Relaxed point defects in MgZnS2 (P-4m2)

Each is one defect in a periodic cell, named by the atoms that it adds and removes. Nearby atoms may have rearranged, and its site needn't be the most stable one. Unless it was free, the lattice is the bulk crystal's, which may come from another functional.

One interstitial Cu atom (CuMg12S24Zn12, charge +3, atomic moments summing to 1.5 μB), relaxed in r2SCAN:
49
Lattice="-3.8998 -7.7996 -5.548 3.8998 -7.7996 5.548 -7.7996 3.8998 5.548" pbc="T T T"
Cu -3.847 -7.814 -2.808
Zn -5.94 -5.763 -2.814
S -1.942 -11.757 -1.497
S -5.765 -7.815 -1.51
S -1.97 -7.812 -1.488
S -5.82 -3.911 -1.47
S -1.93 -3.877 -1.481
Mg -7.784 -3.908 -0.034
Mg -3.879 -3.918 -0.013
Mg -3.88 -7.812 0.153
S 0.025 -13.724 1.438
S -0.004 -9.807 1.436
S -7.754 -5.859 1.418
S -0.005 -5.827 1.424
S -7.749 -1.962 1.423
S -3.907 -1.957 1.421
S 0.018 -1.914 1.439
S -3.881 -9.808 1.452
S -3.884 -5.828 1.477
Zn -5.834 -9.77 2.748
Zn -9.618 -5.974 2.744
Zn -2.036 -2.068 2.74
Zn -9.611 -1.847 2.738
Zn -1.941 -9.769 2.762
Zn -5.832 -5.869 2.776
Zn -1.931 -5.873 2.77
Zn -5.827 -1.973 2.773
S -5.795 -11.73 4.023
S -1.938 -7.823 4.04
S 1.921 -7.819 4.013
S -5.826 -7.83 4.058
S -5.869 -3.918 4.065
S -1.947 -3.927 4.08
S -5.782 -0.01 4.058
Mg -7.773 -7.797 5.464
Mg -3.873 -7.808 5.505
Mg -0.001 -7.823 5.496
Mg -3.91 -3.922 5.53
Mg 0.009 -3.922 5.52
Mg -7.748 -0.034 5.458
Mg -7.747 -3.92 5.589
Mg -3.882 -0.025 5.556
S -3.882 -5.875 6.97
S -0.002 -5.882 6.954
S -3.873 -1.97 6.973
Zn -5.832 -1.986 8.245
Zn -5.826 -5.857 8.253
Zn -1.941 -5.878 8.274
Mg -3.888 -3.92 10.874

One interstitial Cu atom (CuMg12S24Zn12, charge -1), relaxed in r2SCAN:
49
Lattice="-3.8998 -7.7996 -5.548 3.8998 -7.7996 5.548 -7.7996 3.8998 5.548" pbc="T T T"
Zn -6.101 -5.868 -2.697
S -1.963 -3.99 -1.552
S -1.957 -11.7 -1.474
S -1.921 -7.739 -1.535
S -5.853 -7.842 -1.405
S -5.948 -3.9 -1.397
Mg -3.896 -3.928 -0.067
Mg -3.844 -7.787 -0.047
Mg -0.04 -3.936 -0.048
Mg -0.081 -0.011 0.046
Mg -0.05 -11.711 0.051
Mg -7.742 -7.783 0.111
Mg -7.882 -3.73 0.128
S -3.91 -9.752 1.428
S -3.867 -5.85 1.43
S -0.011 -5.871 1.437
S -3.679 -1.994 1.427
S 0.07 -1.993 1.441
S -0.385 -13.664 1.47
S -0.067 -9.732 1.453
S -7.77 -5.783 1.461
S -7.249 -1.948 1.66
Zn -9.598 -1.964 2.389
Zn -5.813 -5.773 2.733
Zn -5.849 -9.77 2.769
Zn -1.995 -9.774 2.804
Zn 1.89 -9.804 2.77
Zn -1.941 -5.879 2.782
Zn 1.921 -5.874 2.785
Zn -9.701 -5.826 2.785
Zn -1.817 -1.976 2.799
Zn -5.441 -1.965 2.958
S -5.891 -7.753 4.04
S -5.917 -11.772 4.055
S -2.013 -7.816 4.109
S 1.898 -7.839 4.079
S -1.912 -3.933 4.121
S -5.738 -3.949 4.191
S -5.77 -0.005 4.231
Cu -5.943 -9.749 5.535
Mg -7.793 -3.901 5.496
Mg -3.961 -7.989 5.645
Mg -0.045 -7.839 5.555
Mg -3.821 -3.977 5.631
Mg 0.026 -3.943 5.575
S -3.977 -5.957 7.002
S -0.175 -5.896 7.006
S -3.912 -1.987 7.034
Zn -2.079 -5.974 8.336

One interstitial Cu atom (CuMg12S24Zn12, charge -3), loosely relaxed in r2SCAN:
49
Lattice="-3.8998 -7.7996 -5.548 3.8998 -7.7996 5.548 -7.7996 3.8998 5.548" pbc="T T T"
Cu -2.427 -8.494 -3.242
Zn -2.071 -5.874 -2.84
Zn -5.912 -5.779 -2.824
S -5.975 -7.894 -1.743
S -1.944 -11.768 -1.61
S -5.991 -3.87 -1.469
S -2.052 -3.852 -1.507
S -2.437 -7.411 -1.154
Mg -3.792 -11.572 -0.1
Mg -11.63 -3.884 0.008
Mg -4.026 -3.947 -0.03
Mg -0.119 -3.916 -0.019
Mg -4.465 -7.452 0.2
Mg -8.249 -4.223 0.542
S -6.796 -6.189 0.927
S -0.099 -13.514 1.325
S 0.06 -5.951 1.31
S -4.045 -1.921 1.345
S -0.018 -9.712 1.439
S -3.907 -9.625 1.365
S -0.199 -1.97 1.361
S -7.805 -1.96 1.518
S -3.791 -5.645 1.717
Zn -2.082 -2.07 2.602
Zn -1.965 -9.778 2.747
Zn -1.766 -5.827 2.733
Zn -5.75 -9.782 2.77
Zn 1.913 -9.728 2.757
Zn -5.869 -1.86 2.777
Zn -8.362 -5.764 3.038
Zn -5.845 -5.796 3.079
S -5.818 -11.713 4.052
S -1.868 -7.793 4.06
S 2.004 -7.801 4.068
S -1.885 -3.888 4.105
S -5.933 0.079 4.093
S -5.678 -7.918 4.17
S -5.75 -3.679 4.201
Mg -7.988 -4.068 5.234
Mg -7.796 -7.622 5.341
Mg -3.916 -0.192 5.374
Mg 0.059 -7.753 5.507
Mg -3.754 -7.883 5.581
Mg -3.807 -3.902 5.562
S -0.062 -5.766 6.9
S -3.914 -5.876 6.963
S -3.831 -1.986 7.014
Zn -1.962 -5.806 8.28
Zn -5.86 -1.997 8.256

One interstitial Cu atom (CuMg12S24Zn12, charge -2, atomic moments summing to 0.4 μB), loosely relaxed in r2SCAN:
49
Lattice="-3.8998 -7.7996 -5.548 3.8998 -7.7996 5.548 -7.7996 3.8998 5.548" pbc="T T T"
Cu -2.441 -8.542 -3.114
Zn -5.92 -5.786 -2.799
Zn -2.075 -5.73 -2.784
S -5.961 -7.895 -1.739
S -1.928 -11.778 -1.585
S -2.036 -3.768 -1.484
S -6.01 -3.869 -1.438
S -2.416 -7.342 -1.182
Mg -0.22 -7.935 -0.291
Mg -3.808 -11.578 -0.095
Mg -4.013 -3.931 -0.038
Mg -0.077 -3.9 -0.025
Mg -4.439 -7.484 0.171
Mg -8.078 -4.196 0.41
S -6.812 -6.224 0.975
S 0.067 -5.936 1.301
S -0.117 -1.933 1.348
S -0.087 -13.545 1.371
S -0.063 -9.71 1.429
S -3.924 -9.626 1.372
S -4.036 -1.936 1.364
S -7.863 -1.983 1.517
S -3.737 -5.671 1.659
Zn -2.033 -2.044 2.582
Zn 1.896 -9.68 2.718
Zn -1.741 -5.833 2.743
Zn -5.771 -9.771 2.774
Zn -2.005 -9.758 2.768
Zn -5.896 -1.914 2.764
Zn -8.354 -5.854 2.999
Zn -5.675 -5.813 3.002
S -5.833 -11.705 4.094
S -1.906 -7.784 4.077
S 1.95 -7.779 4.058
S -1.885 -3.878 4.073
S -5.917 0.043 4.066
S -5.742 -7.875 4.165
S -5.798 -3.777 4.167
Mg -7.825 -7.694 5.428
Mg -3.908 -0.224 5.363
Mg -7.803 -11.66 5.523
Mg 0.023 -7.755 5.529
Mg -3.819 -3.924 5.533
Mg -3.807 -7.878 5.585
S -0.056 -5.761 6.923
S -3.915 -5.873 6.971
S -3.839 -2.011 7.002
Zn -5.858 -1.986 8.241
Zn -1.961 -5.801 8.292

One interstitial Cu atom (CuMg12S24Zn12, atomic moments summing to 0.6 μB), relaxed in r2SCAN:
49
Lattice="-3.8998 -7.7996 -5.548 3.8998 -7.7996 5.548 -7.7996 3.8998 5.548" pbc="T T T"
Zn -5.936 -5.86 -2.723
S -1.969 -11.687 -1.468
S -1.953 -7.798 -1.465
S -1.942 -3.899 -1.491
S -5.857 -7.819 -1.433
S -5.846 -3.892 -1.44
Mg -0.042 -11.669 -0.004
Mg -7.792 -7.809 0.032
Mg -3.898 -7.799 0.002
Mg -7.776 -3.914 0.008
Mg -3.877 -3.9 -0.019
Mg -0.037 -0.034 -0.004
S -3.877 -5.839 1.439
S -3.86 -1.954 1.436
S -0.074 -13.652 1.462
S -3.906 -9.749 1.464
S -0.023 -9.736 1.452
S -7.791 -5.843 1.456
S 0.003 -5.846 1.452
S -0.001 -1.962 1.454
S -7.727 -1.946 1.48
Zn -5.825 -5.767 2.745
Zn -5.847 -9.751 2.792
Zn -1.959 -9.749 2.782
Zn -9.746 -5.841 2.756
Zn -1.939 -5.84 2.773
Zn 1.952 -5.845 2.776
Zn -9.749 -1.956 2.757
Zn -1.94 -1.955 2.775
Zn -5.749 -1.946 2.819
S -5.85 -11.756 4.089
S -1.944 -7.794 4.081
S 1.941 -7.803 4.079
S -5.854 -7.742 4.09
S -5.832 -3.886 4.117
S -1.952 -3.9 4.102
S -5.832 -0.008 4.124
Mg -3.872 -7.786 5.54
Mg 0.002 -7.807 5.536
Mg -7.801 -3.889 5.539
Mg -7.805 -0.006 5.536
Cu -5.865 -9.747 5.562
Mg -3.89 -3.901 5.567
Mg -0.008 -3.901 5.555
S -3.918 -5.863 6.992
S -0.021 -5.863 6.985
S -3.891 -1.959 7.03
Zn -1.962 -5.925 8.288
Zn -5.862 -5.845 8.298

One interstitial Cu atom (CuMg12S24Zn12, charge +2, atomic moments summing to 0.8 μB), relaxed in r2SCAN:
49
Lattice="-3.8998 -7.7996 -5.548 3.8998 -7.7996 5.548 -7.7996 3.8998 5.548" pbc="T T T"
Cu -3.886 -7.798 -2.777
Zn -5.938 -5.768 -2.782
S -1.964 -11.726 -1.456
S -5.803 -7.817 -1.457
S -1.961 -3.862 -1.45
S -1.986 -7.784 -1.442
S -5.841 -3.899 -1.447
Mg -7.799 -3.893 -0.002
Mg -3.906 -3.902 0.016
Mg 0.035 -7.79 0.052
Mg -3.905 -7.793 0.169
S -7.772 -5.845 1.447
S -7.766 -1.944 1.444
S -3.921 -1.94 1.442
S 0.022 -13.708 1.464
S -3.893 -9.786 1.476
S -0.021 -9.783 1.451
S -3.904 -5.813 1.498
S -0.015 -5.805 1.455
S -0.01 -1.898 1.467
Zn -5.846 -9.753 2.771
Zn -1.951 -9.749 2.782
Zn -9.649 -5.938 2.77
Zn -5.847 -5.853 2.809
Zn -1.95 -5.855 2.785
Zn -2.057 -2.061 2.771
Zn -5.843 -1.953 2.792
Zn -9.624 -1.839 2.77
S 1.905 -7.805 4.046
S -5.807 -11.71 4.057
S -5.837 -7.817 4.094
S -1.947 -7.803 4.07
S -5.875 -3.897 4.099
S -1.962 -3.918 4.119
S -5.819 0.008 4.094
Mg -7.786 -7.776 5.487
Mg -3.884 -7.788 5.533
Mg -0.016 -7.803 5.527
Mg -7.783 -0.017 5.486
Mg -3.929 -3.905 5.56
Mg -0.011 -3.904 5.557
Mg -3.919 -0.014 5.584
S -3.898 -5.857 6.999
S -0.008 -5.866 6.989
S -3.894 -1.955 7.009
Zn -1.954 -5.86 8.306
Zn -5.848 -5.844 8.274
Zn -5.85 -1.96 8.289
Mg -3.901 -3.905 10.902

One interstitial Cu atom (CuMg24S48Zn24, charge +1), relaxed in r2SCAN:
97
Lattice="0 7.7996 11.0961 7.7996 -11.6994 0 7.7996 11.6994 0" pbc="T T T"
Mg 7.799 -3.905 0.004
Mg 7.798 -0.006 0.006
Mg 7.799 3.899 0.005
S 7.801 -9.765 1.444
S 3.913 1.951 1.447
S 11.686 1.951 1.445
S 7.799 9.773 1.445
S 7.802 -5.865 1.456
S 3.916 -1.951 1.45
S 7.8 -1.956 1.461
S 11.684 -1.951 1.452
S 7.8 1.948 1.454
S 3.9 5.848 1.457
S 11.703 5.848 1.457
S 7.8 5.86 1.45
Zn 5.852 -5.833 2.769
Zn 9.755 -5.832 2.77
Zn 5.864 -1.952 2.785
Zn 9.737 -1.952 2.786
Zn 2.026 2.03 2.779
Zn 5.863 1.953 2.778
Zn 9.737 1.953 2.777
Zn 13.578 2.03 2.77
Zn 5.85 5.828 2.761
Zn 9.752 5.829 2.76
Zn 5.775 9.674 2.779
Zn 9.824 9.674 2.773
Cu 7.805 11.703 2.779
S 5.847 -3.898 4.095
S 9.752 -3.898 4.096
S 1.931 0.002 4.107
S 5.84 0.003 4.094
S 9.76 0.003 4.093
S 13.669 0.004 4.105
S 1.951 3.919 4.106
S 5.85 3.896 4.092
S 9.748 3.896 4.091
S 13.65 3.916 4.103
S 5.853 7.779 4.097
S 9.745 7.781 4.096
Mg 7.799 -3.895 5.545
Mg 7.799 0.003 5.541
Mg 7.798 -7.789 5.559
Mg 3.931 0.002 5.581
Mg 11.669 0.003 5.579
Mg 3.912 3.902 5.556
Mg 7.799 3.891 5.551
Mg 11.687 3.901 5.554
Mg 3.895 7.794 5.552
Mg 7.799 7.787 5.56
Mg 11.701 7.794 5.551
Mg 7.799 11.703 5.68
S 7.798 -5.842 7.002
S 7.801 -1.945 6.994
S 7.8 1.941 7.005
S 3.9 1.952 7.005
S 11.7 1.951 7.005
S 3.907 5.85 7.002
S 7.799 5.84 7.004
S 11.692 5.848 7.001
S 3.914 9.748 7
S 7.801 9.722 7.031
S 11.688 9.746 6.999
S 7.8 13.682 7.036
Zn 5.849 -1.94 8.297
Zn 9.755 -1.939 8.299
Zn 5.856 1.953 8.325
Zn 9.746 1.954 8.325
Zn 1.956 5.845 8.302
Zn 5.854 5.844 8.326
Zn 9.745 5.844 8.325
Zn 13.642 5.845 8.303
Zn 5.845 9.745 8.347
Zn 9.759 9.745 8.347
Zn 5.837 13.654 8.338
Zn 9.763 13.654 8.339
S 5.846 -0.007 9.636
S 9.755 -0.005 9.636
S 1.952 3.911 9.646
S 5.854 3.896 9.646
S 9.746 3.897 9.646
S 13.646 3.911 9.646
S 1.977 7.803 9.612
S 5.851 7.793 9.647
S 9.747 7.792 9.647
S 13.62 7.803 9.613
S 5.853 11.704 9.647
S 9.747 11.703 9.647
Mg 7.798 -3.896 10.967
Mg 7.8 0.029 11.058
Mg 3.907 3.89 11.092
Mg 11.691 3.891 11.093
Mg 3.904 7.798 11.09
Mg 11.692 7.797 11.09
Mg 3.901 11.709 11.09
Mg 11.697 11.71 11.089
Mg 7.799 15.573 11.067

One interstitial Ag atom (AgMg12S24Zn12, charge +1), loosely relaxed in r2SCAN:
49
Lattice="-3.8998 -7.7996 -5.548 3.8998 -7.7996 5.548 -7.7996 3.8998 5.548" pbc="T T T"
Zn -1.955 -9.753 -2.773
Zn -5.959 -5.857 -2.712
Zn -1.958 -5.861 -2.685
S -1.987 -11.7 -1.474
S -5.855 -7.807 -1.452
S -5.825 -3.897 -1.46
S -1.938 -3.889 -1.47
S -1.954 -7.817 -1.446
Mg -0.093 -11.62 -0.007
Mg -7.786 -7.811 0.019
Mg -3.907 -7.798 0.002
Mg -0.007 -7.787 0.007
Mg -7.721 -3.97 0.008
Mg -3.875 -3.9 -0.008
Mg -0.003 -3.909 0.004
Mg -0.08 -0.085 -0.004
S -3.883 -5.843 1.444
S -3.868 -1.948 1.439
S -0.088 -13.652 1.478
S -3.888 -9.752 1.453
S -0.008 -9.729 1.463
S -7.796 -5.868 1.473
S 0.002 -5.845 1.45
S 0.002 -1.974 1.468
S -7.705 -1.947 1.503
Zn -5.846 -9.749 2.693
Zn -5.824 -5.736 2.705
Zn -1.946 -9.742 2.777
Zn 1.935 -9.745 2.769
Zn 1.939 -5.852 2.774
Zn -1.934 -5.831 2.767
Zn -1.939 -1.956 2.776
Zn -5.707 -1.949 2.852
S -5.844 -11.78 4.062
S -1.934 -7.789 4.068
S 1.93 -7.802 4.077
S -5.855 -7.72 4.064
S -5.846 -3.891 4.113
S -1.963 -3.897 4.096
S -5.837 -0.006 4.121
Mg -0.002 -7.804 5.533
Mg -3.822 -7.725 5.541
Mg -0.021 -3.899 5.542
Ag -5.844 -9.749 5.56
Mg -3.894 -3.893 5.556
S -0.023 -5.857 6.99
S -3.915 -5.833 7.011
S -3.912 -1.955 7.016
Zn -1.962 -5.957 8.261

One interstitial Ag atom (AgMg12S24Zn12, charge +3), relaxed in r2SCAN:
49
Lattice="-3.8998 -7.7996 -5.548 3.8998 -7.7996 5.548 -7.7996 3.8998 5.548" pbc="T T T"
Zn -5.83 -5.975 -2.78
Zn -1.988 -9.907 -2.506
Zn -1.855 -5.72 -2.527
S -5.625 -3.942 -1.611
S -1.945 -11.834 -1.371
S -5.881 -7.814 -1.39
S -1.88 -3.785 -1.406
S -1.96 -7.816 -1.336
Mg -7.554 -3.848 -0.282
Mg -3.829 -3.882 0.033
Mg -3.954 -7.796 0.086
S 0.021 -9.804 1.409
S -7.891 -5.728 1.444
Ag -9.721 -3.915 1.378
S -7.81 -1.99 1.42
S 0.127 -13.805 1.469
S -3.906 -9.786 1.479
S -3.958 -5.818 1.48
S -0.06 -5.825 1.456
S -3.903 -1.927 1.456
S 0.027 -1.898 1.511
Zn -5.865 -9.696 2.736
Zn -1.912 -9.726 2.698
Zn 1.898 -5.866 2.712
Zn -5.858 -5.759 2.815
Zn -1.993 -5.842 2.779
Zn -5.819 -1.969 2.78
Zn -2.006 -1.931 2.813
S -5.883 -7.763 4.04
S 1.787 -7.815 3.981
S -5.834 -11.692 4.08
S -2.003 -7.821 4.053
S -5.849 -3.859 4.115
S -1.934 -3.891 4.082
S -5.871 -0.001 4.055
Mg 3.698 -7.88 5.303
Mg -3.94 -7.758 5.505
Mg -0.083 -7.806 5.528
Mg -3.883 -3.865 5.539
Mg -3.972 0.003 5.536
Mg -7.75 -7.865 5.551
Mg -7.755 -3.897 5.6
Mg -0.029 -3.933 5.586
Mg -7.737 0.015 5.582
S 0.041 -5.888 7.019
S -3.862 -5.832 6.979
S -3.925 -1.921 7.02
Zn -5.832 -5.844 8.228
Zn -1.929 -5.874 8.296

One interstitial Ag atom (AgMg12S24Zn12, charge -1), loosely relaxed in r2SCAN:
49
Lattice="-3.8998 -7.7996 -5.548 3.8998 -7.7996 5.548 -7.7996 3.8998 5.548" pbc="T T T"
Zn -6.147 -5.869 -2.673
S -1.962 -11.691 -1.488
S -1.917 -7.76 -1.487
S -1.942 -3.963 -1.51
S -5.861 -7.835 -1.386
S -5.93 -3.891 -1.403
Mg -3.892 -3.913 -0.059
Mg -0.058 -11.71 0.031
Mg -3.858 -7.788 -0.021
Mg -0.018 -3.921 -0.016
Mg -0.089 -0.019 0.033
Mg -7.751 -7.792 0.119
Mg -7.856 -3.767 0.086
S -3.914 -9.764 1.427
S -0.001 -5.867 1.439
S -7.782 -5.778 1.443
S -3.858 -5.832 1.421
S -3.677 -1.986 1.432
S -0.472 -13.666 1.477
S -0.062 -9.745 1.451
S 0.062 -1.976 1.459
S -7.25 -1.945 1.644
Zn -9.556 -1.963 2.576
Zn -5.818 -5.723 2.696
Zn -5.851 -9.775 2.779
Zn -1.999 -9.775 2.786
Zn 1.89 -9.809 2.757
Zn -1.933 -5.873 2.774
Zn 1.93 -5.873 2.787
Zn -9.701 -5.816 2.774
Zn -1.825 -1.966 2.818
Zn -5.443 -1.959 2.955
S -5.918 -11.862 3.99
S -5.889 -7.671 3.966
S -1.989 -7.818 4.085
S 1.902 -7.847 4.062
S -1.908 -3.935 4.119
S -5.739 -3.931 4.183
S -5.774 -0.019 4.233
Mg -0.03 -7.845 5.542
Mg -7.772 -3.907 5.517
Ag -5.935 -9.763 5.631
Mg -3.936 -7.957 5.586
Mg -3.82 -3.972 5.623
Mg 0.031 -3.955 5.575
S -3.995 -5.965 6.975
S -0.189 -5.916 6.991
S -3.912 -1.992 7.036
Zn -2.098 -6.031 8.298

One interstitial Ag atom (AgMg12S24Zn12, charge -3), loosely relaxed in r2SCAN:
49
Lattice="-3.8998 -7.7996 -5.548 3.8998 -7.7996 5.548 -7.7996 3.8998 5.548" pbc="T T T"
Ag -2.416 -8.524 -3.376
Zn -2.079 -5.85 -2.82
Zn -5.901 -5.801 -2.809
S -5.942 -7.903 -1.726
S -1.928 -11.759 -1.597
S -2.091 -3.833 -1.558
S -5.996 -3.891 -1.441
S -2.383 -7.281 -1.024
Mg -3.777 -11.565 -0.08
Mg -0.155 -3.99 -0.098
Mg -4.009 -3.964 -0.007
Mg -4.451 -7.429 0.247
Mg -8.119 -4.218 0.436
S -6.753 -6.214 0.955
S -0.433 -2.032 1.179
S -0.106 -13.564 1.319
S 0.06 -5.945 1.321
S -3.886 -9.616 1.378
S -4.079 -1.924 1.35
S -0.038 -9.726 1.454
S -7.822 -1.962 1.518
S -3.79 -5.621 1.778
Zn -2.138 -2.075 2.634
Zn 1.911 -9.702 2.736
Zn -1.757 -5.826 2.748
Zn -5.741 -9.774 2.761
Zn -1.97 -9.781 2.788
Zn -5.892 -1.852 2.777
Zn -8.33 -5.831 3.118
Zn -5.861 -5.793 3.141
S -5.813 -11.707 4.027
S 1.97 -7.76 4.012
S -1.862 -7.794 4.075
S -1.864 -3.879 4.121
S -5.93 0.089 4.085
S -5.672 -7.94 4.192
S -5.747 -3.651 4.221
Mg -7.964 -4.07 5.267
Mg -7.78 -7.653 5.379
Mg -3.91 -0.174 5.369
Mg 0.07 -7.763 5.513
Mg -3.747 -7.881 5.592
Mg -3.796 -3.889 5.561
S -0.042 -5.772 6.906
S -3.914 -5.865 6.956
S -3.816 -1.967 7.004
Zn -5.852 -1.957 8.212
Zn -1.959 -5.8 8.264
Mg -3.874 -3.907 11.017

One interstitial Ag atom (AgMg12S24Zn12, charge -2, atomic moments summing to 0.4 μB), loosely relaxed in r2SCAN:
49
Lattice="-3.8998 -7.7996 -5.548 3.8998 -7.7996 5.548 -7.7996 3.8998 5.548" pbc="T T T"
Ag -2.393 -8.526 -3.223
Zn -5.92 -5.816 -2.806
Zn -2.086 -5.729 -2.79
S -5.945 -7.904 -1.717
S -1.934 -11.789 -1.567
S -2.06 -3.762 -1.53
S -5.989 -3.885 -1.449
S -2.38 -7.211 -1.051
Mg -0.202 -7.961 -0.281
Mg -3.805 -11.579 -0.077
Mg -0.112 -3.984 -0.09
Mg -3.99 -3.94 -0.034
Mg -4.442 -7.471 0.208
Mg -7.969 -4.148 0.283
S -6.846 -6.208 1.003
S -0.29 -2.006 1.204
S 0.064 -5.952 1.312
S -0.096 -13.582 1.36
S -0.066 -9.722 1.448
S -3.915 -9.624 1.383
S -4.051 -1.94 1.365
S -7.861 -1.985 1.512
S -3.759 -5.651 1.697
Zn -2.068 -2.062 2.608
Zn 1.899 -9.667 2.71
Zn -1.744 -5.831 2.746
Zn -5.767 -9.762 2.776
Zn -1.999 -9.749 2.778
Zn -5.899 -1.911 2.764
Zn -5.677 -5.784 3.037
Zn -8.275 -5.911 3.134
S 1.93 -7.762 4.029
S -5.831 -11.705 4.075
S -1.908 -7.782 4.083
S -1.877 -3.882 4.089
S -5.918 0.046 4.059
S -5.74 -7.876 4.174
S -5.779 -3.742 4.193
Mg -7.822 -7.704 5.449
Mg -3.915 -0.207 5.369
Mg 0.026 -7.764 5.526
Mg -3.806 -3.904 5.55
Mg -3.805 -7.872 5.593
S -0.053 -5.771 6.924
S -3.913 -5.863 6.969
S -3.833 -1.99 7.011
Zn -5.864 -1.968 8.225
Zn -1.961 -5.806 8.283
Mg -3.927 -3.884 11.019

One interstitial Ag atom (AgMg12S24Zn12, atomic moments summing to 0.6 μB), relaxed in r2SCAN:
49
Lattice="-3.8998 -7.7996 -5.548 3.8998 -7.7996 5.548 -7.7996 3.8998 5.548" pbc="T T T"
Zn -6.016 -5.861 -2.684
S -1.972 -11.691 -1.467
S -1.95 -7.798 -1.457
S -1.936 -3.889 -1.488
S -5.87 -7.822 -1.413
S -5.861 -3.883 -1.432
Mg -0.047 -11.666 -0.002
Mg -3.899 -7.794 0.005
Mg -7.792 -3.903 0.003
Mg -3.878 -3.885 -0.03
Mg -0.004 -3.902 -0.003
Mg -0.043 -0.039 0
Mg -7.788 -7.804 0.061
S -3.864 -5.82 1.418
S -3.834 -1.951 1.44
S -0.185 -13.654 1.54
S -3.901 -9.751 1.458
S -0.024 -9.735 1.453
S -7.797 -5.821 1.452
S 0.002 -5.845 1.451
S 0.006 -1.961 1.467
S -7.618 -1.939 1.547
Zn -5.817 -5.7 2.694
Zn -5.843 -9.756 2.781
Zn -1.96 -9.75 2.778
Zn -9.74 -5.841 2.767
Zn -1.938 -5.833 2.769
Zn 1.949 -5.845 2.775
Zn -9.743 -1.951 2.776
Zn -1.927 -1.952 2.788
Zn -5.682 -1.945 2.863
S -5.863 -11.871 4.007
S -5.863 -7.634 4.004
S -1.939 -7.792 4.068
S 1.944 -7.807 4.069
S -5.814 -3.881 4.134
S -1.946 -3.901 4.106
S -5.819 -0.018 4.151
Mg -3.875 -7.793 5.514
Mg 0.007 -7.82 5.522
Mg -7.795 -3.889 5.542
Ag -5.864 -9.747 5.561
Mg -3.875 -3.907 5.577
Mg -0.005 -3.906 5.558
S -3.932 -5.884 6.971
S -0.045 -5.884 6.968
S -3.895 -1.964 7.034
Zn -1.986 -6.006 8.244
Zn -5.86 -5.847 8.29

One interstitial Ag atom (AgMg12S24Zn12, charge +2, atomic moments summing to 0.7 μB), relaxed in r2SCAN:
49
Lattice="-3.8998 -7.7996 -5.548 3.8998 -7.7996 5.548 -7.7996 3.8998 5.548" pbc="T T T"
Zn -5.841 -5.944 -2.787
Zn -1.887 -5.71 -2.579
Zn -1.981 -9.897 -2.544
S -5.655 -3.928 -1.592
S -1.953 -11.816 -1.383
S -5.861 -7.806 -1.415
S -1.956 -7.797 -1.358
S -1.894 -3.797 -1.411
Mg -7.565 -3.874 -0.237
Mg -3.844 -3.89 0.034
Mg -3.944 -7.8 0.074
S 0.077 -13.761 1.445
S 0.018 -9.787 1.408
S -0.054 -5.823 1.449
Ag -9.724 -3.914 1.374
S -7.797 -1.984 1.429
S -3.902 -9.777 1.469
S -7.851 -5.772 1.454
S -3.935 -5.829 1.475
S -3.902 -1.935 1.453
S 0.01 -1.908 1.492
Zn -5.856 -9.716 2.743
Zn -1.917 -9.723 2.707
Zn -5.841 -5.79 2.816
Zn -1.984 -5.847 2.793
Zn -5.818 -1.966 2.786
Zn -1.999 -1.936 2.812
S 1.798 -7.805 3.991
S -5.839 -11.696 4.094
S -5.872 -7.783 4.057
S -1.993 -7.821 4.064
S -5.846 -3.873 4.112
S -1.939 -3.892 4.088
S -5.856 -0.006 4.074
Mg 3.701 -7.86 5.332
Mg -7.759 -7.843 5.545
Mg -3.929 -7.774 5.513
Mg -0.078 -7.803 5.538
Mg -3.882 -3.878 5.544
Mg -3.937 -0.001 5.538
Mg -7.759 -3.891 5.59
Mg -0.034 -3.927 5.585
Mg -7.744 0.016 5.575
S 0.019 -5.879 7.019
S -3.875 -5.843 6.988
S -3.918 -1.93 7.014
Zn -5.843 -5.842 8.243
Zn -1.938 -5.875 8.309
Zn -5.895 -1.958 8.252

One interstitial Ni atom (Mg12NiS24Zn12, charge +2, atomic moments summing to 1.8 μB), relaxed in r2SCAN:
49
Lattice="-3.8998 -7.7996 -5.548 3.8998 -7.7996 5.548 -7.7996 3.8998 5.548" pbc="T T T"
Ni -3.781 -7.823 -2.77
Zn -5.99 -5.74 -2.788
S -1.968 -11.765 -1.472
S -5.748 -7.821 -1.547
S -1.963 -7.811 -1.437
S -5.85 -3.898 -1.443
S -1.96 -3.867 -1.448
Mg -7.813 -3.903 -0.014
Mg -3.912 -3.925 0.008
Mg 0.058 -7.82 0.083
Mg -3.919 -7.811 0.18
S -0.025 -9.815 1.443
S -7.762 -5.865 1.429
S -0.029 -5.817 1.425
S -7.782 -1.961 1.441
S -3.941 -1.956 1.421
S -0.015 -13.745 1.465
S -3.893 -9.807 1.465
S -3.914 -5.832 1.498
S -0.02 -1.897 1.462
Zn -9.637 -6.001 2.749
Zn -9.646 -1.814 2.749
Zn -5.842 -9.773 2.763
Zn -1.952 -9.755 2.777
Zn -5.85 -5.869 2.823
Zn -1.95 -5.869 2.782
Zn -2.092 -2.101 2.756
Zn -5.854 -1.97 2.785
S -5.823 -11.733 4.045
S 1.897 -7.808 4.018
S -5.852 -7.842 4.092
S -1.959 -7.815 4.061
S -5.886 -3.908 4.094
S -1.974 -3.936 4.11
S -5.805 -0.005 4.082
Mg -7.804 -7.795 5.483
Mg -3.891 -7.809 5.522
Mg -0.021 -7.818 5.501
Mg -3.935 -3.925 5.549
Mg -0.021 -3.919 5.534
Mg -7.773 -0.035 5.471
Mg -3.899 -0.025 5.556
S -3.911 -5.877 6.984
S -0.03 -5.88 6.962
S -3.88 -1.962 6.981
Zn -5.857 -1.976 8.24
Zn -5.856 -5.855 8.265
Zn -1.972 -5.878 8.283
Mg -3.924 -3.92 10.879
